Relaxed structures: amorphous Fe68Si16Zr16

A learned potential made each cell by melting and quenching, and DFT then relaxed it at 0 K.

A cell of the glass, with its volume free (Fe68Si16Zr16), relaxed in r2SCAN:
100
Lattice="11.1011 0 0 0 11.1011 0 0 0 11.1011" pbc="T T T"
Si 8.563 4.314 0.085
Fe 8.575 0.883 0.22
Fe 2.38 0.903 0.387
Si 4.632 1.687 0.437
Fe 10.937 5.134 0.415
Si 10.872 7.649 0.391
Fe 6.875 2.606 0.491
Fe 9.98 9.791 0.487
Fe 1.012 2.953 0.602
Si 2.348 5.144 1.043
Si 6.4 0.153 1.091
Zr 5.122 4.618 1.376
Zr 3.433 7.766 1.361
Fe 9.898 2.842 1.551
Fe 1.178 10.074 1.593
Fe 7.125 6.533 1.667
Fe 5.879 8.954 1.881
Si 10.104 0.465 1.998
Fe 9.074 7.974 2.029
Fe 9.37 5.495 2.141
Fe 3.099 2.922 2.176
Fe 8.21 10.206 2.276
Fe 7.575 3.927 2.35
Fe 7.967 1.574 2.501
Zr 3.858 10.954 2.536
Fe 0.787 4.214 2.585
Fe 5.583 2.127 2.668
Zr 0.696 6.933 2.834
Zr 1.153 1.375 3.182
Fe 3.202 5.176 3.464
Fe 5.38 6.687 3.529
Fe 6.356 11.028 3.497
Fe 7.315 8.334 3.655
Fe 2.013 9.534 3.797
Si 7.543 5.537 4.028
Si 3.095 7.504 4.018
Zr 10.372 9.541 4.002
Fe 9.371 6.989 4.207
Fe 9.413 1.031 4.278
Zr 10.035 4.123 4.327
Fe 4.135 3.044 4.418
Fe 4.983 9.016 4.4
Fe 1.685 3.581 4.669
Zr 7.169 2.675 4.939
Fe 5.546 4.879 5.246
Fe 1.536 5.905 5.249
Fe 5.111 0.976 5.277
Si 0.051 1.995 5.593
Si 3.424 10.378 5.564
Fe 1.032 10.833 5.612
Zr 7.316 10.437 5.69
Fe 4.059 6.686 5.902
Fe 2.042 8.272 6.08
Fe 3.237 4.443 6.205
Zr 6.883 7.2 6.173
Fe 8.664 5.142 6.301
Si 9.853 11.071 6.32
Zr 10.549 7.091 6.596
Zr 2.59 1.647 6.692
Fe 4.941 2.919 6.963
Fe 4.705 8.744 6.978
Fe 9.112 2.515 7.077
Zr 0.433 4.085 7.33
Fe 8.92 9.042 7.376
Fe 4.824 0.05 7.549
Si 6.772 1.495 7.529
Fe 6.958 4.115 7.514
Fe 0.253 9.943 7.721
Fe 2.325 6.072 7.83
Fe 0.082 1.283 7.857
Fe 4.967 5.561 7.892
Fe 2.785 9.788 7.858
Fe 6.761 9.859 8.195
Si 3.23 3.825 8.468
Fe 8.147 6.972 8.527
Si 1.23 8.012 8.451
Fe 9.103 4.759 8.684
Si 5.875 7.731 8.803
Zr 9.001 0.196 8.877
Fe 3.511 7.783 9.124
Si 1.811 0.19 9.228
Fe 3.894 1.494 9.209
Fe 10.808 6.237 9.236
Fe 1.509 2.376 9.343
Fe 7.865 2.731 9.387
Fe 10.102 8.55 9.392
Fe 5.42 3.337 9.559
Fe 6.367 0.741 9.828
Fe 10.257 2.843 9.837
Fe 1.436 4.677 9.838
Fe 6.776 5.37 9.85
Fe 3.854 5.599 10.158
Fe 1.422 9.333 10.429
Zr 4.34 10.08 10.426
Fe 1.739 6.919 10.569
Zr 7.516 9.113 10.726
Fe 3.198 3.305 10.795
Fe 8.816 6.652 10.812
Fe 0.038 0.731 10.856
Fe 5.55 7.161 11.055

A cell of the glass, with its volume free (Fe68Si16Zr16), relaxed in r2SCAN:
100
Lattice="11.0806 0 0 0 11.0806 0 0 0 11.0806" pbc="T T T"
Fe 8.126 7.907 0.195
Si 1.115 6.169 0.31
Fe 1.627 10.698 0.285
Zr 6.192 5.667 0.446
Fe 3.037 1.735 0.54
Fe 6.904 10.015 0.472
Fe 10.372 0.159 0.554
Fe 8.149 0.984 0.688
Fe 5.608 0.961 0.782
Si 5.235 8.3 0.846
Fe 10.112 2.629 0.972
Fe 1.528 3.786 1.01
Fe 4.693 3.376 1.39
Fe 10.347 4.868 1.511
Fe 3.396 5.564 1.592
Zr 2.376 8.261 1.731
Fe 9.054 9.634 1.784
Fe 1.014 1.433 1.937
Si 8.44 6.124 1.971
Fe 10.546 7.336 2.014
Zr 7.77 3.347 2.315
Fe 7.059 8.197 2.295
Fe 5.08 10.133 2.272
Si 0.405 10.059 2.536
Fe 2.865 11.052 2.533
Fe 9.806 0.85 2.801
Fe 1.178 5.703 2.81
Fe 4.876 7.049 2.831
Si 4.921 1.572 2.874
Zr 7.249 0.17 3.123
Zr 2.821 3.238 3.355
Zr 10.843 3.26 3.626
Fe 5.295 4.629 3.556
Si 8.917 8.017 3.677
Si 3.865 9.052 3.824
Fe 7.234 6.231 4.075
Fe 9.817 5.798 4.17
Fe 2.855 6.835 4.235
Fe 0.312 7.7 4.238
Fe 1.088 0.797 4.306
Fe 8.635 1.84 4.675
Fe 6.348 2.497 4.749
Fe 1.812 9.663 4.756
Si 8.16 4.133 4.887
Zr 6.542 8.94 4.91
Si 5.125 6.447 5.117
Zr 9.874 10.178 5.065
Zr 4.277 0.35 5.166
Si 1.198 5.262 5.194
Si 4.323 3.394 5.556
Fe 10.506 1.584 5.957
Fe 8.835 7.805 5.966
Fe 4.1 8.391 6.002
Fe 7.318 0.392 6.163
Fe 10.353 4.024 6.177
Zr 1.992 2.404 6.432
Fe 6.064 4.69 6.536
Fe 3.458 5.626 6.553
Fe 8.271 5.643 6.616
Fe 10.548 6.427 6.659
Zr 1.608 7.723 6.739
Fe 0.79 10.842 6.919
Fe 5.686 2.093 7.017
Fe 6.343 7.171 7.008
Fe 5.509 9.902 7.348
Fe 2.953 10.074 7.329
Zr 8.215 2.856 7.378
Fe 7.942 9.426 7.466
Fe 1.113 4.767 7.622
Si 9.381 0.278 7.725
Fe 10.463 9.015 7.829
Fe 3.921 3.753 7.939
Si 4.209 0.765 7.998
Fe 0.007 2.329 8.237
Fe 3.89 7.939 8.311
Fe 9.746 4.863 8.437
Fe 5.023 5.866 8.721
Si 8.973 7.441 8.655
Fe 6.174 3.747 8.948
Fe 7.483 5.649 8.923
Fe 2.167 0.773 9.046
Fe 0.206 6.689 9.018
Fe 2.473 5.896 9.144
Zr 6.825 0.577 9.183
Fe 1.788 9.096 9.204
Fe 0.05 10.92 9.325
Fe 2.13 3.246 9.384
Zr 6.352 8.301 9.409
Fe 9.437 1.626 9.806
Fe 4.536 2.147 9.819
Fe 8.796 10.039 9.925
Fe 0.102 4.247 10.168
Fe 8.589 3.81 10.448
Zr 4.073 10.261 10.373
Fe 3.941 4.392 10.489
Si 0.741 1.825 10.644
Fe 3.809 7.083 10.621
Fe 9.521 6.078 10.743
Zr 10.837 8.652 10.866
Si 6.528 2.855 11.02

A cell of the glass, with its volume free (Fe68Si16Zr16), relaxed in r2SCAN:
100
Lattice="11.0681 0 0 0 11.0681 0 0 0 11.0681" pbc="T T T"
Fe 10.992 6.127 0.124
Si 1.616 0.845 0.329
Fe 6.606 6.78 0.349
Si 7.52 9.052 0.509
Fe 8.454 5.073 0.644
Zr 3.577 2.936 0.845
Si 6.065 4.32 0.922
Si 9.486 2.831 1.108
Fe 0.675 3.145 1.125
Fe 3.532 11.053 1.335
Fe 9.309 7.319 1.359
Si 0.703 8.002 1.449
Fe 4.545 6.138 1.544
Fe 10.749 0.799 1.58
Fe 6.004 1.883 1.567
Fe 3.201 8.337 1.842
Fe 5.823 10.526 1.789
Fe 1.368 10.217 2.086
Fe 10.256 4.785 2.194
Zr 8.372 0.366 2.262
Zr 1.905 5.63 2.285
Si 5.686 8.209 2.327
Fe 7.847 3.245 2.687
Fe 7.938 8.739 2.771
Fe 10.264 9.37 2.767
Zr 7.37 5.927 2.949
Zr 1.807 1.725 3.146
Fe 5.497 3.897 3.224
Fe 10.303 2.364 3.286
Fe 4.36 1.688 3.384
Fe 1.655 8.444 3.714
Si 6.544 1.681 3.947
Zr 10.382 6.894 3.912
Zr 3.784 10.201 3.88
Fe 3.333 4.031 4.034
Fe 10.875 0.102 4.163
Fe 0.87 4.233 4.244
Zr 4.189 6.883 4.195
Fe 6.545 10.321 4.17
Si 9.523 4.253 4.406
Fe 6.769 7.657 4.812
Fe 1.778 6.48 5.027
Fe 7.375 3.683 5.117
Zr 8.888 9.369 5.193
Zr 8.728 1.396 5.491
Fe 3.095 1.784 5.541
Fe 8.333 5.951 5.525
Fe 1.765 10.819 5.545
Fe 0.385 2.257 5.645
Fe 5.168 3.109 5.618
Fe 5.898 5.391 5.607
Fe 0.373 8.921 5.671
Fe 5.458 0.71 5.909
Si 5.304 9.135 5.863
Fe 2.907 8.477 6.197
Fe 11.044 5.336 6.263
Zr 2.876 4.738 6.635
Fe 9.293 3.823 6.794
Fe 10.794 11.038 6.765
Fe 4.772 6.952 6.931
Si 9.675 7.199 6.854
Fe 7.117 10.319 6.899
Fe 7.234 7.857 7.13
Si 3.59 10.923 7.139
Fe 0.983 7.297 7.276
Fe 1.77 1.443 7.639
Fe 7.599 5.386 7.634
Fe 4.336 2.135 7.713
Si 0.649 3.586 7.715
Fe 10.162 1.899 7.988
Fe 5.164 4.619 8.038
Fe 10.154 9.139 8.044
Zr 7.236 2.456 8.074
Fe 4.834 9.061 8.118
Fe 1.758 9.674 8.053
Fe 8.775 0.008 8.459
Fe 5.678 0.183 8.626
Fe 3.121 7.218 8.713
Fe 1.177 5.605 8.904
Fe 3.023 3.544 9.05
Si 5.987 6.916 9.027
Fe 7.207 9.305 9.19
Fe 0.385 0.126 9.257
Fe 3.165 0.657 9.547
Si 0.619 7.895 9.536
Zr 9.72 4.097 9.595
Zr 8.821 7.103 9.609
Fe 6.876 4.829 9.823
Fe 0.998 2.509 9.864
Fe 5.369 2.788 9.951
Fe 4.292 5.479 10.312
Fe 9.672 1.377 10.355
Fe 7.369 0.261 10.552
Zr 4.705 8.797 10.737
Fe 1.999 9.534 10.745
Si 1.853 4.659 10.83
Si 5.098 0.621 10.866
Fe 7.581 2.673 10.984
Fe 2.368 7.047 11.006
Zr 10.1 9.725 10.967

A cell of the glass, with its volume free (Fe68Si16Zr16), relaxed in r2SCAN:
100
Lattice="11.0686 0 0 0 11.0686 0 0 0 11.0686" pbc="T T T"
Fe 3.66 1.848 0.069
Zr 1.699 4.014 0.325
Fe 6.839 6.918 0.41
Si 7.507 0.331 0.46
Fe 9.003 9.397 0.606
Fe 2.321 8.444 0.744
Si 1.302 1.263 0.887
Fe 8.193 2.635 1.056
Fe 9.824 0.684 1.268
Fe 4.47 6.8 1.298
Si 6.001 4.772 1.406
Fe 8.339 4.94 1.444
Fe 10.959 8.109 1.389
Fe 10.657 5.625 1.589
Fe 10.435 3.039 1.9
Zr 3.344 10.695 1.923
Fe 1.889 6.521 2.028
Zr 6.477 9.191 2.039
Zr 5.577 1.959 2.094
Si 8.739 7.23 2.076
Fe 0.468 10.314 2.244
Fe 2.832 2.523 2.337
Fe 7.784 0.346 2.858
Fe 6.545 6.551 2.946
Si 1.132 4.266 2.954
Si 9.393 9.496 2.983
Si 1.781 8.674 3.089
Zr 3.834 5.054 3.223
Fe 6.738 3.992 3.446
Fe 4.144 8.158 3.42
Fe 8.539 2.498 3.466
Fe 10.05 0.666 3.626
Fe 1.353 1.072 3.582
Fe 10.854 7.389 3.645
Zr 9.324 5.098 4.007
Si 3.781 1.35 4.231
Fe 5.153 10.361 4.18
Fe 8.58 7.691 4.48
Fe 2.303 3.116 4.715
Fe 2.657 10.251 4.704
Fe 6.301 8.265 4.819
Fe 10.811 2.737 4.924
Fe 7.967 10.063 4.898
Zr 6.398 1.445 5.036
Fe 4.943 3.603 4.987
Fe 0.925 5.148 5.058
Fe 6.666 5.589 5.076
Fe 4.644 6.553 5.342
Zr 2.1 7.461 5.417
Zr 10.916 9.806 5.395
Fe 8.934 1.209 5.59
Fe 8.04 3.507 5.905
Fe 10.475 6.98 6.001
Si 4.308 8.919 6.013
Si 1.631 1.069 6.135
Si 3.161 4.913 6.215
Fe 4.214 0.24 6.431
Si 8.283 5.971 6.606
Fe 10.294 4.563 6.673
Fe 3.739 2.565 6.817
Fe 8.432 8.341 6.847
Fe 6.36 10.042 6.754
Fe 1.348 3.435 6.879
Fe 6.082 7.525 7.18
Fe 2.351 9.947 7.247
Si 8.692 10.632 7.439
Fe 1.234 5.931 7.508
Zr 5.727 4.802 7.559
Zr 10.079 2.017 7.706
Fe 3.6 6.935 7.71
Fe 0.619 8.274 7.784
Zr 6.837 1.622 7.958
Fe 0.135 10.673 8.018
Fe 8.533 4.313 8.327
Fe 9.943 6.411 8.303
Fe 4.581 9.299 8.411
Fe 4.549 0.559 8.739
Fe 2.887 4.59 8.732
Zr 1.922 1.644 8.928
Si 0.37 4.146 8.932
Fe 7.651 6.608 8.933
Si 4.483 2.851 9.05
Fe 9.605 8.798 8.972
Fe 2.577 8.439 9.31
Fe 5.288 6.825 9.535
Zr 7.031 9.262 9.552
Fe 9.201 0.236 9.75
Si 8.449 2.562 9.862
Zr 0.68 6.716 10.228
Fe 3.023 10.574 10.224
Fe 7.018 4.555 10.273
Fe 3.19 6.327 10.422
Fe 10.69 2.146 10.479
Fe 6.176 2.205 10.55
Fe 9.754 4.542 10.565
Zr 0.42 10.087 10.55
Fe 4.492 4.395 10.82
Fe 9.171 7.005 10.793
Fe 5.291 11.016 10.88
Fe 4.568 8.702 10.992
